Relaxed structures: GaP/GaAs on GaAs0.75P0.25(110)

Each layer is strained to the substrate's lattice, and an alloy is one quasirandom cell.

A superlattice of the two layers (As8Ga16P8), relaxed in r2SCAN:
32
Lattice="3.9577 0 0 0 5.597 0 0 0 31.2357" pbc="T T T"
P 1.979 4.202 0.952
Ga 0 5.552 0.975
Ga 1.979 2.765 2.84
P 0 1.4 2.85
P 1.979 4.196 4.736
Ga 0 5.568 4.744
P 0 1.399 6.639
Ga 1.979 2.771 6.635
P 1.979 4.198 8.529
Ga 0 5.57 8.535
P 0 1.398 10.432
Ga 1.979 2.77 10.423
P 1.979 4.197 12.317
Ga 0 5.563 12.326
P 0 1.402 14.214
Ga 1.979 2.752 14.193
Ga 0 0.035 16.142
As 1.979 4.202 16.166
As 0 1.406 18.169
Ga 1.979 2.824 18.181
Ga 0 0.022 20.183
As 1.979 4.206 20.192
As 0 1.408 22.194
Ga 1.979 2.82 22.201
Ga 0 0.022 24.204
As 1.979 4.207 24.209
As 0 1.409 26.212
Ga 1.979 2.821 26.219
Ga 0 0.026 28.222
As 1.979 4.205 28.233
As 0 1.404 30.237
Ga 1.979 2.834 30.26
